Relaxed structures from a DFT study of an adlayer of CH3CH(CH2)CH3 on Al-terminated θ-CuAl2(001)

They can include metastable forms and reference structures, such as a clean host or a free molecule. Learned potentials proposed many of the starting structures, and made any amorphous part.

A slab (Al64C16Cu24H36), relaxed in rev-vdW-DF2 with the first 48 atoms held:
140
Lattice="12.0884 0 0 0 12.0884 0 0 0 27.5" pbc="T T F"
Al 3.979 0.957 6
Al 10.023 0.957 6
Al 0.957 2.065 6
Al 7.001 2.065 6
Al 5.088 3.979 6
Al 11.132 3.979 6
Al 2.065 5.088 6
Al 8.11 5.088 6
Al 3.979 7.001 6
Al 10.023 7.001 6
Al 0.957 8.11 6
Al 7.001 8.11 6
Al 5.088 10.023 6
Al 11.132 10.023 6
Al 2.065 11.132 6
Al 8.11 11.132 6
Cu 0 0 7.218
Cu 6.044 0 7.218
Cu 3.022 3.022 7.218
Cu 9.066 3.022 7.218
Cu 0 6.044 7.218
Cu 6.044 6.044 7.218
Cu 3.022 9.066 7.218
Cu 9.066 9.066 7.218
Al 2.065 0.957 8.435
Al 8.11 0.957 8.435
Al 5.088 2.065 8.435
Al 11.132 2.065 8.435
Al 0.957 3.979 8.435
Al 7.001 3.979 8.435
Al 3.979 5.088 8.435
Al 10.023 5.088 8.435
Al 2.065 7.001 8.435
Al 8.11 7.001 8.435
Al 5.088 8.11 8.435
Al 11.132 8.11 8.435
Al 0.957 10.023 8.435
Al 7.001 10.023 8.435
Al 3.979 11.132 8.435
Al 10.023 11.132 8.435
Cu 0 0 9.653
Cu 6.044 0 9.653
Cu 3.022 3.022 9.653
Cu 9.066 3.022 9.653
Cu 0 6.044 9.653
Cu 6.044 6.044 9.653
Cu 3.022 9.066 9.653
Cu 9.066 9.066 9.653
Al 6.974 2.104 10.739
Al 6.974 8.148 10.74
Al 9.975 0.933 10.78
Al 3.983 0.98 10.822
Al 11.18 3.945 10.794
Al 5.082 4.003 10.819
Al 2.09 5.119 10.752
Al 3.984 7.024 10.821
Al 9.974 6.977 10.78
Al 5.082 10.046 10.82
Al 11.18 9.99 10.795
Al 2.089 11.163 10.752
Al 1.021 2.029 10.901
Al 8.048 5.069 10.884
Al 1.02 8.074 10.9
Al 8.048 11.113 10.884
Cu 0.022 0.026 12.134
Cu 9.044 3.08 12.134
Cu 0.022 6.07 12.134
Cu 9.043 9.125 12.134
Cu 3.054 2.999 12.166
Cu 6.015 6.03 12.154
Cu 3.053 9.042 12.166
Cu 6.015 12.074 12.153
Al 11.152 2.135 13.044
Al 5.334 2.285 13.013
Al 9.969 5.213 13.027
Al 3.75 5.298 13
Al 11.151 8.179 13.043
Al 5.332 8.328 13.015
Al 3.751 11.339 12.999
Al 9.968 11.259 13.027
Al 8.079 1.029 13.066
Al 0.958 4 13.069
Al 8.081 7.073 13.066
Al 0.956 10.044 13.07
Al 1.876 1.13 13.625
Al 7.226 4.206 13.62
Al 1.872 7.175 13.626
Al 7.222 10.249 13.618
H 4.336 0.887 15.538
H 9.943 3.991 15.544
H 9.933 9.996 15.539
C 1.531 1.427 15.608
H 8.347 2.002 15.642
C 7.129 4.59 15.612
H 4.317 6.917 15.557
C 1.516 7.474 15.607
H 8.303 8.033 15.647
C 7.131 10.64 15.609
H 2.698 4.878 15.713
H 7.19 5.687 15.726
H 2.73 10.928 15.715
H 7.21 11.737 15.721
H 0.492 1.089 15.788
H 1.517 2.522 15.758
H 6.078 4.325 15.847
H 0.473 7.146 15.779
H 1.512 8.569 15.758
H 6.076 10.393 15.845
C 3.914 1.251 16.494
H 3.988 2.351 16.496
C 9.514 4.359 16.495
H 9.61 5.457 16.507
C 3.89 7.278 16.511
H 3.971 8.378 16.519
C 9.513 10.373 16.491
H 9.627 11.469 16.501
C 7.95 2.392 16.6
C 8.056 3.917 16.638
C 7.916 8.432 16.604
C 8.048 9.956 16.637
C 2.463 0.791 16.657
H 6.906 2.054 16.692
C 2.326 5.301 16.664
C 2.434 6.827 16.661
H 6.867 8.113 16.7
C 2.365 11.352 16.668
H 1.28 4.974 16.788
H 1.323 11.019 16.804
H 4.553 0.861 17.302
H 10.138 3.951 17.307
H 4.521 6.88 17.322
H 10.132 9.955 17.302
H 8.536 1.924 17.407
H 8.497 7.957 17.411
H 2.922 4.856 17.478
H 2.972 10.916 17.478
H 7.72 4.241 17.645
H 7.718 10.289 17.642
H 2.123 1.143 17.652
H 2.089 7.178 17.654

A slab (Al64C16Cu24H36), relaxed in rev-vdW-DF2 with the first 48 atoms held:
140
Lattice="12.0884 0 0 0 12.0884 0 0 0 27.5" pbc="T T F"
Al 3.979 0.957 6
Al 10.023 0.957 6
Al 0.957 2.065 6
Al 7.001 2.065 6
Al 5.088 3.979 6
Al 11.132 3.979 6
Al 2.065 5.088 6
Al 8.11 5.088 6
Al 3.979 7.001 6
Al 10.023 7.001 6
Al 0.957 8.11 6
Al 7.001 8.11 6
Al 5.088 10.023 6
Al 11.132 10.023 6
Al 2.065 11.132 6
Al 8.11 11.132 6
Cu 0 0 7.218
Cu 6.044 0 7.218
Cu 3.022 3.022 7.218
Cu 9.066 3.022 7.218
Cu 0 6.044 7.218
Cu 6.044 6.044 7.218
Cu 3.022 9.066 7.218
Cu 9.066 9.066 7.218
Al 2.065 0.957 8.435
Al 8.11 0.957 8.435
Al 5.088 2.065 8.435
Al 11.132 2.065 8.435
Al 0.957 3.979 8.435
Al 7.001 3.979 8.435
Al 3.979 5.088 8.435
Al 10.023 5.088 8.435
Al 2.065 7.001 8.435
Al 8.11 7.001 8.435
Al 5.088 8.11 8.435
Al 11.132 8.11 8.435
Al 0.957 10.023 8.435
Al 7.001 10.023 8.435
Al 3.979 11.132 8.435
Al 10.023 11.132 8.435
Cu 0 0 9.653
Cu 6.044 0 9.653
Cu 3.022 3.022 9.653
Cu 9.066 3.022 9.653
Cu 0 6.044 9.653
Cu 6.044 6.044 9.653
Cu 3.022 9.066 9.653
Cu 9.066 9.066 9.653
Al 10.009 0.927 10.751
Al 3.962 0.961 10.763
Al 7 2.063 10.839
Al 5.077 3.975 10.847
Al 2.067 5.113 10.767
Al 8.124 5.081 10.768
Al 3.958 7.002 10.763
Al 10.016 6.971 10.755
Al 7.001 8.109 10.839
Al 5.083 10.023 10.848
Al 8.126 11.123 10.778
Al 2.076 11.159 10.763
Al 0.959 2.056 10.874
Al 11.111 4.003 10.884
Al 0.971 8.091 10.88
Al 11.123 10.036 10.874
Cu 0.002 -0.001 12.145
Cu 3.006 3.022 12.145
Cu 9.062 3.034 12.139
Cu 6.044 6.036 12.13
Cu 3.018 9.072 12.146
Cu 9.072 9.062 12.138
Cu 6.056 12.078 12.13
Cu 0.004 6.046 12.169
Al 8.337 0.736 12.995
Al 11.126 2.063 13.045
Al 3.753 5.333 12.994
Al 8.335 6.762 12.976
Al 3.765 11.386 13
Al 5.09 2.063 13.105
Al 6.951 3.919 13.089
Al 0.923 3.959 13.056
Al 5.104 8.129 13.097
Al 11.147 8.119 13.05
Al 0.943 10.019 13.052
Al 6.979 9.973 13.104
Al 1.855 1.182 13.605
Al 10.202 4.876 13.637
Al 1.878 7.25 13.632
Al 10.217 10.905 13.591
H 3.88 2.838 15.47
H 2.952 9.68 15.536
C 1.488 1.368 15.587
C 10.467 4.54 15.626
H 7.65 5.12 15.554
C 1.52 7.22 15.631
H 4.38 7.523 15.629
C 10.531 10.75 15.583
H 7.786 11.261 15.605
H 0.407 1.172 15.711
H 10.447 3.439 15.746
H 1.496 3.532 15.664
H 9.308 7.134 15.742
H 11.616 10.91 15.728
H 1.44 6.135 15.844
H 0.505 7.631 15.784
H 11.507 4.843 15.85
H 10.332 9.71 15.907
H 9.775 0.647 16.013
H 2.008 0.528 16.089
C 1.856 2.683 16.291
C 3.369 2.837 16.448
H 7.994 3.617 16.454
C 8.073 4.716 16.493
C 2.522 9.388 16.511
C 9.744 11.724 16.476
C 3.886 7.271 16.588
C 2.478 7.864 16.647
H 1.513 9.825 16.58
C 8.277 11.309 16.594
C 9.524 5.168 16.671
H 3.87 6.172 16.666
C 9.627 6.695 16.706
H 10.661 7.021 16.896
H 3.782 2.004 17.041
H 3.63 3.779 16.957
H 8.199 10.307 17.051
H 7.702 12.015 17.214
H 7.433 5.077 17.314
H 3.144 9.844 17.298
H 4.524 7.667 17.394
H 0.068 2.743 17.549
H 8.983 7.122 17.491
C 1.161 2.809 17.653
H 9.855 4.801 17.665
H 2.078 7.641 17.658
H 11.428 0.073 17.8
C 10.38 11.834 17.867
H 1.402 3.769 18.139
H 1.488 1.997 18.325
H 10.363 10.854 18.373
H 9.837 0.465 18.503

A slab (Al64C20Cu24H45), relaxed in rev-vdW-DF2 with the first 48 atoms held:
153
Lattice="12.0884 0 0 0 12.0884 0 0 0 27.5" pbc="T T F"
Al 3.979 0.957 6
Al 10.023 0.957 6
Al 0.957 2.065 6
Al 7.001 2.065 6
Al 5.088 3.979 6
Al 11.132 3.979 6
Al 2.065 5.088 6
Al 8.11 5.088 6
Al 3.979 7.001 6
Al 10.023 7.001 6
Al 0.957 8.11 6
Al 7.001 8.11 6
Al 5.088 10.023 6
Al 11.132 10.023 6
Al 2.065 11.132 6
Al 8.11 11.132 6
Cu 0 0 7.218
Cu 6.044 0 7.218
Cu 3.022 3.022 7.218
Cu 9.066 3.022 7.218
Cu 0 6.044 7.218
Cu 6.044 6.044 7.218
Cu 3.022 9.066 7.218
Cu 9.066 9.066 7.218
Al 2.065 0.957 8.435
Al 8.11 0.957 8.435
Al 5.088 2.065 8.435
Al 11.132 2.065 8.435
Al 0.957 3.979 8.435
Al 7.001 3.979 8.435
Al 3.979 5.088 8.435
Al 10.023 5.088 8.435
Al 2.065 7.001 8.435
Al 8.11 7.001 8.435
Al 5.088 8.11 8.435
Al 11.132 8.11 8.435
Al 0.957 10.023 8.435
Al 7.001 10.023 8.435
Al 3.979 11.132 8.435
Al 10.023 11.132 8.435
Cu 0 0 9.653
Cu 6.044 0 9.653
Cu 3.022 3.022 9.653
Cu 9.066 3.022 9.653
Cu 0 6.044 9.653
Cu 6.044 6.044 9.653
Cu 3.022 9.066 9.653
Cu 9.066 9.066 9.653
Al 3.931 0.89 10.745
Al 8.188 11.2 10.744
Al 0.95 2.054 10.805
Al 6.947 2.121 10.777
Al 11.125 3.976 10.805
Al 2.066 5.07 10.811
Al 8.107 5.104 10.797
Al 3.964 6.983 10.771
Al 10.014 6.997 10.785
Al 0.99 8.102 10.847
Al 11.182 9.997 10.759
Al 10.116 1.029 10.91
Al 5.023 4.029 10.913
Al 7.007 8.075 10.858
Al 5.07 10.018 10.854
Al 2.029 11.068 10.885
Cu 2.991 3.016 12.133
Cu 9.097 3.042 12.15
Cu 0.003 6.035 12.135
Cu 9.075 9.034 12.104
Cu 6.032 12.071 12.092
Cu 0.048 0.005 12.181
Cu 6.037 6.025 12.189
Cu 3.008 9.097 12.202
Al 2.298 0.772 13.022
Al 8.147 0.897 13.005
Al 0.737 3.761 13.012
Al 9.818 5.319 13.015
Al 2.277 6.788 13.018
Al 11.28 8.269 12.999
Al 6.993 9.992 12.98
Al 10.031 11.121 13.041
Al 5.081 2.022 13.061
Al 6.966 3.898 13.088
Al 5.095 8.112 13.064
Al 10.947 1.883 13.632
Al 4.111 4.854 13.595
Al 7.907 7.244 13.572
Al 1.105 10.166 13.581
Al 4.253 10.962 13.588
H 4.735 1.099 15.293
H 0.738 7.501 15.308
H 8.63 10.008 15.356
H 7.127 0.277 15.523
H 11.3 4.367 15.524
C 10.535 1.608 15.605
C 4.126 4.413 15.568
C 7.862 7.348 15.585
C 1.105 10.312 15.601
C 4.724 11.018 15.56
H 9.438 1.713 15.702
H 1.115 2.543 15.736
H 4.409 3.35 15.668
H 4.338 7.191 15.658
H 9.957 7.882 15.712
H 10.754 0.546 15.827
H 5.578 10.349 15.762
H 3.068 4.474 15.898
H 7.87 6.28 15.874
H 6.903 7.758 15.946
H 0.044 10.492 15.87
H 1.641 11.241 15.865
H 6.011 5.352 16.026
C 5.014 0.35 16.086
H 2.664 8.892 16.087
H 3.866 10.582 16.094
C 0.793 7.886 16.342
C 9.025 8.064 16.288
C 6.497 0.568 16.383
H 9.793 4.141 16.448
C 1.65 9.147 16.449
C 8.798 9.573 16.357
C 10.883 3.98 16.473
C 5.007 5.273 16.485
H 6.713 1.623 16.621
C 4.44 6.684 16.635
C 0.643 2.268 16.698
C 11.221 2.499 16.657
H 11.851 8.092 16.673
H 9.658 10.098 16.807
H 0.871 1.208 16.889
H 1.19 7.074 16.973
H 7.908 9.797 16.968
H 3.087 0.599 17.079
H 3.434 6.642 17.084
H 6.812 12.039 17.241
C 4.159 0.698 17.306
H 11.303 4.593 17.287
H 5.073 7.316 17.277
H 1.126 2.87 17.485
H 4.337 1.728 17.648
H 10.822 2.199 17.648
H 9.469 6.433 17.677
C 9.236 7.507 17.703
H 5.669 3.647 17.788
C 5.191 4.635 17.867
C 1.766 9.555 17.924
H 2.41 10.437 18.049
H 4.394 0.013 18.137
H 10.058 8.024 18.226
H 8.319 7.641 18.301
H 0.77 9.807 18.328
H 4.217 4.501 18.366
H 5.823 5.264 18.515
H 2.182 8.738 18.535

A slab (Al64C20Cu24H45), relaxed in rev-vdW-DF2 with the first 48 atoms held:
153
Lattice="12.0884 0 0 0 12.0884 0 0 0 27.5" pbc="T T F"
Al 3.979 0.957 6
Al 10.023 0.957 6
Al 0.957 2.065 6
Al 7.001 2.065 6
Al 5.088 3.979 6
Al 11.132 3.979 6
Al 2.065 5.088 6
Al 8.11 5.088 6
Al 3.979 7.001 6
Al 10.023 7.001 6
Al 0.957 8.11 6
Al 7.001 8.11 6
Al 5.088 10.023 6
Al 11.132 10.023 6
Al 2.065 11.132 6
Al 8.11 11.132 6
Cu 0 0 7.218
Cu 6.044 0 7.218
Cu 3.022 3.022 7.218
Cu 9.066 3.022 7.218
Cu 0 6.044 7.218
Cu 6.044 6.044 7.218
Cu 3.022 9.066 7.218
Cu 9.066 9.066 7.218
Al 2.065 0.957 8.435
Al 8.11 0.957 8.435
Al 5.088 2.065 8.435
Al 11.132 2.065 8.435
Al 0.957 3.979 8.435
Al 7.001 3.979 8.435
Al 3.979 5.088 8.435
Al 10.023 5.088 8.435
Al 2.065 7.001 8.435
Al 8.11 7.001 8.435
Al 5.088 8.11 8.435
Al 11.132 8.11 8.435
Al 0.957 10.023 8.435
Al 7.001 10.023 8.435
Al 3.979 11.132 8.435
Al 10.023 11.132 8.435
Cu 0 0 9.653
Cu 6.044 0 9.653
Cu 3.022 3.022 9.653
Cu 9.066 3.022 9.653
Cu 0 6.044 9.653
Cu 6.044 6.044 9.653
Cu 3.022 9.066 9.653
Cu 9.066 9.066 9.653
Al 10.02 0.939 10.832
Al 3.986 0.95 10.846
Al 0.959 2.097 10.775
Al 6.989 2.092 10.755
Al 5.117 3.98 10.757
Al 11.164 3.979 10.758
Al 4.011 7.03 10.85
Al 0.956 8.149 10.756
Al 6.984 8.133 10.849
Al 5.123 10 10.833
Al 11.146 10.022 10.758
Al 2.068 5.091 10.872
Al 8.082 5.074 10.884
Al 10.015 7.006 10.859
Al 2.057 11.101 10.896
Al 8.085 11.099 10.855
Cu 0.04 0.026 12.124
Cu 3.01 3.044 12.122
Cu 9.083 3.053 12.109
Cu 0.02 6.046 12.123
Cu 6.088 12.075 12.149
Cu 6.06 6.057 12.163
Cu 3.054 9.082 12.168
Cu 9.037 9.094 12.172
Al 8.199 1.021 13.04
Al 5.304 2.293 13.005
Al 11.343 2.298 12.987
Al 11.376 8.359 12.996
Al 2.124 0.983 13.079
Al 3.98 5.041 13.074
Al 10.076 5.092 13.094
Al 8.21 6.948 13.066
Al 2.031 6.995 13.068
Al 3.981 11.214 13.07
Al 10.126 11.172 13.099
Al 1.133 4.179 13.581
Al 7.27 4.174 13.568
Al 4.62 7.644 13.558
Al 1.182 10.296 13.576
Al 7.512 10.54 13.63
H 0.141 0.744 15.403
H 11.458 6.094 15.39
H 9.327 2.413 15.531
C 5.11 7.9 15.479
H 6.215 7.877 15.493
H 9.255 8.728 15.451
C 1.416 4.204 15.58
C 7.299 4.285 15.579
C 1.388 10.329 15.577
C 7.229 10.688 15.617
H 6.811 2.176 15.727
H 6.897 11.74 15.726
H 1.892 3.219 15.766
H 6.342 4.793 15.799
H 4.818 8.923 15.779
H 1.53 9.26 15.814
H 2.158 4.96 15.884
H 8.096 4.956 15.947
H 6.373 10.076 15.938
H 11.35 10.534 15.9
H 2.319 10.841 15.884
H 11.472 3.64 16.031
H 2.459 7.274 16.044
H 4.541 5.885 16.084
C 7.354 2.941 16.327
H 9.247 11.098 16.257
C 0.19 0.313 16.419
C 0.149 4.328 16.444
C 11.653 5.745 16.419
C 0.202 10.873 16.386
C 8.797 2.464 16.499
C 4.559 6.906 16.521
C 8.922 8.983 16.472
C 8.416 10.427 16.556
H 8.123 8.276 16.752
H 1.111 0.69 16.896
H 0.264 6.463 16.88
C 3.132 7.268 16.919
H 11.418 0.702 16.988
H 8.846 1.466 16.963
H 10.703 5.798 16.976
H 9.355 3.165 17.143
H 9.771 8.813 17.153
H 3.103 8.275 17.368
H 6.481 6.564 17.511
H 5.592 3.315 17.565
C 6.648 3.022 17.685
H 2.724 6.555 17.652
C 5.455 6.866 17.765
H 0.165 9.214 17.814
C 0.204 10.315 17.815
H 0.796 2.873 17.945
C 0.416 3.903 17.893
C 8.039 10.766 18.005
H 7.686 11.805 18.096
H 6.675 2.055 18.213
H 5.499 7.863 18.235
H 7.134 3.775 18.328
H 1.125 10.618 18.34
H 1.169 4.564 18.355
H 7.226 10.106 18.351
H 11.433 10.689 18.397
H 11.588 3.96 18.505
H 5.067 6.155 18.513
H 8.895 10.633 18.686

A slab (Al64C20Cu24H45), relaxed in rev-vdW-DF2 with the first 48 atoms held:
153
Lattice="12.0884 0 0 0 12.0884 0 0 0 27.5" pbc="T T F"
Al 3.979 0.957 6
Al 10.023 0.957 6
Al 0.957 2.065 6
Al 7.001 2.065 6
Al 5.088 3.979 6
Al 11.132 3.979 6
Al 2.065 5.088 6
Al 8.11 5.088 6
Al 3.979 7.001 6
Al 10.023 7.001 6
Al 0.957 8.11 6
Al 7.001 8.11 6
Al 5.088 10.023 6
Al 11.132 10.023 6
Al 2.065 11.132 6
Al 8.11 11.132 6
Cu 0 0 7.218
Cu 6.044 0 7.218
Cu 3.022 3.022 7.218
Cu 9.066 3.022 7.218
Cu 0 6.044 7.218
Cu 6.044 6.044 7.218
Cu 3.022 9.066 7.218
Cu 9.066 9.066 7.218
Al 2.065 0.957 8.435
Al 8.11 0.957 8.435
Al 5.088 2.065 8.435
Al 11.132 2.065 8.435
Al 0.957 3.979 8.435
Al 7.001 3.979 8.435
Al 3.979 5.088 8.435
Al 10.023 5.088 8.435
Al 2.065 7.001 8.435
Al 8.11 7.001 8.435
Al 5.088 8.11 8.435
Al 11.132 8.11 8.435
Al 0.957 10.023 8.435
Al 7.001 10.023 8.435
Al 3.979 11.132 8.435
Al 10.023 11.132 8.435
Cu 0 0 9.653
Cu 6.044 0 9.653
Cu 3.022 3.022 9.653
Cu 9.066 3.022 9.653
Cu 0 6.044 9.653
Cu 6.044 6.044 9.653
Cu 3.022 9.066 9.653
Cu 9.066 9.066 9.653
Al 3.93 0.888 10.728
Al 8.196 11.203 10.737
Al 0.947 2.053 10.807
Al 6.953 2.119 10.782
Al 11.123 3.978 10.803
Al 2.066 5.07 10.822
Al 8.105 5.102 10.798
Al 3.96 6.984 10.77
Al 10.013 6.992 10.779
Al 0.998 8.102 10.847
Al 11.186 9.994 10.752
Al 10.126 1.03 10.917
Al 5.02 4.027 10.91
Al 7.005 8.079 10.851
Al 5.067 10.028 10.865
Al 2.028 11.065 10.876
Cu 2.98 3.008 12.13
Cu 0.004 6.033 12.136
Cu 9.079 9.026 12.101
Cu 6.045 12.073 12.094
Cu 9.097 3.04 12.156
Cu 6.032 6.025 12.182
Cu 3.02 9.123 12.212
Cu 0.065 12.087 12.19
Al 2.339 0.737 13.02
Al 8.17 0.878 13.005
Al 5.079 2.029 13.034
Al 0.728 3.754 13.013
Al 9.812 5.328 13.018
Al 2.273 6.817 13.029
Al 5.101 8.121 13.048
Al 11.28 8.266 12.989
Al 7.009 10 12.972
Al 10.052 11.101 13.047
Al 6.963 3.903 13.089
Al 10.948 1.874 13.638
Al 4.096 4.867 13.581
Al 7.89 7.251 13.574
Al 1.107 10.15 13.593
Al 4.32 11.026 13.696
H 0.436 7.497 15.334
H 6.241 1.111 15.407
H 8.884 9.873 15.378
H 11.281 4.346 15.537
C 4.079 4.368 15.538
C 10.549 1.578 15.61
H 4.326 3.294 15.6
C 7.802 7.324 15.585
H 5.71 9.995 15.609
C 1.144 10.225 15.616
C 4.836 10.672 15.64
H 9.451 1.669 15.717
H 1.115 2.555 15.716
H 4.448 7.126 15.713
H 10.784 0.518 15.823
H 3.017 4.448 15.85
H 7.7 6.254 15.847
H 9.934 7.609 15.801
H 3.667 1.144 15.921
H 6.876 7.814 15.935
H 2.59 8.645 15.936
H 0.103 10.457 15.922
H 1.741 11.109 15.897
H 4.011 10.05 16.026
H 5.99 5.186 16.102
H 7.256 11.926 16.13
C 6.395 0.499 16.315
C 9.008 7.906 16.335
C 0.664 7.824 16.364
C 1.646 8.994 16.398
C 8.956 9.433 16.388
C 10.876 3.949 16.486
H 9.783 4.095 16.469
C 4.963 5.153 16.514
C 0.661 2.261 16.68
C 11.236 2.471 16.66
C 4.467 6.588 16.678
C 5.132 11.793 16.657
H 11.802 8.11 16.841
C 3.944 0.642 16.865
H 0.91 1.203 16.854
H 1.062 6.95 16.905
H 9.849 9.858 16.876
H 8.071 9.763 16.959
H 6.665 1.191 17.13
H 3.437 6.588 17.072
H 3.057 0.098 17.218
H 11.29 4.564 17.301
H 5.098 7.165 17.372
H 1.146 2.86 17.468
H 4.172 1.426 17.603
H 5.327 11.294 17.629
H 10.852 2.161 17.653
H 9.184 6.244 17.747
H 5.463 3.451 17.79
C 9.092 7.34 17.759
C 5.046 4.465 17.882
C 1.943 9.351 17.861
H 2.713 10.131 17.944
H 4.043 4.378 18.334
H 8.178 7.596 18.322
H 9.953 7.749 18.312
H 2.292 8.471 18.425
H 1.03 9.728 18.352
H 5.685 5.034 18.577

A slab (Al64C20Cu24H45), relaxed in rev-vdW-DF2 with the first 48 atoms held:
153
Lattice="12.0884 0 0 0 12.0884 0 0 0 27.5" pbc="T T F"
Al 3.979 0.957 6
Al 10.023 0.957 6
Al 0.957 2.065 6
Al 7.001 2.065 6
Al 5.088 3.979 6
Al 11.132 3.979 6
Al 2.065 5.088 6
Al 8.11 5.088 6
Al 3.979 7.001 6
Al 10.023 7.001 6
Al 0.957 8.11 6
Al 7.001 8.11 6
Al 5.088 10.023 6
Al 11.132 10.023 6
Al 2.065 11.132 6
Al 8.11 11.132 6
Cu 0 0 7.218
Cu 6.044 0 7.218
Cu 3.022 3.022 7.218
Cu 9.066 3.022 7.218
Cu 0 6.044 7.218
Cu 6.044 6.044 7.218
Cu 3.022 9.066 7.218
Cu 9.066 9.066 7.218
Al 2.065 0.957 8.435
Al 8.11 0.957 8.435
Al 5.088 2.065 8.435
Al 11.132 2.065 8.435
Al 0.957 3.979 8.435
Al 7.001 3.979 8.435
Al 3.979 5.088 8.435
Al 10.023 5.088 8.435
Al 2.065 7.001 8.435
Al 8.11 7.001 8.435
Al 5.088 8.11 8.435
Al 11.132 8.11 8.435
Al 0.957 10.023 8.435
Al 7.001 10.023 8.435
Al 3.979 11.132 8.435
Al 10.023 11.132 8.435
Cu 0 0 9.653
Cu 6.044 0 9.653
Cu 3.022 3.022 9.653
Cu 9.066 3.022 9.653
Cu 0 6.044 9.653
Cu 6.044 6.044 9.653
Cu 3.022 9.066 9.653
Cu 9.066 9.066 9.653
Al 5.125 3.965 10.743
Al 3.977 0.941 10.84
Al 10.02 0.944 10.836
Al 0.947 2.104 10.771
Al 6.997 2.085 10.769
Al 11.147 3.988 10.771
Al 10.017 6.993 10.848
Al 0.967 8.14 10.772
Al 6.975 8.142 10.836
Al 5.115 10.009 10.844
Al 11.158 10.013 10.751
Al 8.089 11.102 10.836
Al 2.061 5.09 10.863
Al 8.078 5.064 10.898
Al 4.009 7.033 10.854
Al 2.049 11.091 10.911
Cu 0.024 0.037 12.12
Cu 3.003 3.035 12.11
Cu 9.066 3.05 12.132
Cu 0.021 6.041 12.133
Cu 6.059 6.065 12.149
Cu 9.046 9.079 12.14
Cu 6.083 12.079 12.143
Cu 3.06 9.082 12.205
Al 8.215 0.98 13.037
Al 5.281 2.275 13.005
Al 11.336 2.312 13.001
Al 3.977 5.044 13.021
Al 11.36 8.338 12.991
Al 2.109 0.985 13.081
Al 10.068 5.097 13.119
Al 2.052 6.977 13.071
Al 8.203 6.952 13.052
Al 10.124 11.136 13.096
Al 3.974 11.222 13.09
Al 1.147 4.174 13.586
Al 7.189 4.16 13.578
Al 4.664 7.662 13.59
Al 1.125 10.3 13.572
Al 7.483 10.474 13.553
H 11.94 0.705 15.377
H 9.179 8.559 15.424
H 7.759 1.699 15.488
H 5.164 6.248 15.522
H 11.83 6.372 15.455
C 7.098 10.449 15.516
C 1.519 4.213 15.57
C 7.373 4.455 15.57
C 5.011 7.344 15.55
C 1.246 10.383 15.577
H 7.582 5.528 15.727
H 6.303 9.72 15.729
H 6.638 11.443 15.686
H 1.877 3.183 15.768
H 9.365 3.626 15.755
H 2.37 4.879 15.806
H 1.486 9.336 15.846
H 11.182 10.431 15.812
H 5.988 7.753 15.859
H 2.107 10.99 15.905
H 6.371 4.272 16.009
H 2.936 7.543 16.135
H 11.541 3.973 16.157
H 9.083 10.94 16.203
C 8.414 3.617 16.328
H 4.041 9.837 16.263
C 12.077 10.828 16.338
C 11.959 0.264 16.388
C 8.822 8.818 16.435
C 7.971 2.162 16.471
C 0.342 4.539 16.504
C 12.084 6.03 16.473
C 8.269 10.245 16.492
C 3.936 7.674 16.598
H 8.041 8.089 16.714
H 0.855 6.631 16.82
H 11.043 0.585 16.912
H 0.735 0.696 16.922
H 8.738 1.547 16.966
H 7.04 2.096 17.061
H 11.227 6.26 17.127
H 9.665 8.683 17.131
C 4.046 9.115 17.094
H 3.897 5.661 17.462
H 9.067 5.249 17.626
H 4.988 9.252 17.649
C 8.702 4.214 17.711
H 0.01 9.153 17.747
C 4.023 6.706 17.785
H 3.215 9.371 17.767
C 12.061 10.254 17.761
C 0.637 4.096 17.942
C 7.858 10.59 17.93
H 0.834 3.014 17.992
H 7.455 11.612 17.997
H 9.459 3.626 18.255
H 7.782 4.231 18.319
H 1.528 4.618 18.329
H 5.009 6.789 18.273
H 7.08 9.896 18.286
H 0.849 10.613 18.325
H 11.157 10.561 18.312
H 3.251 6.926 18.54
H 11.882 4.321 18.614
H 8.715 10.513 18.619
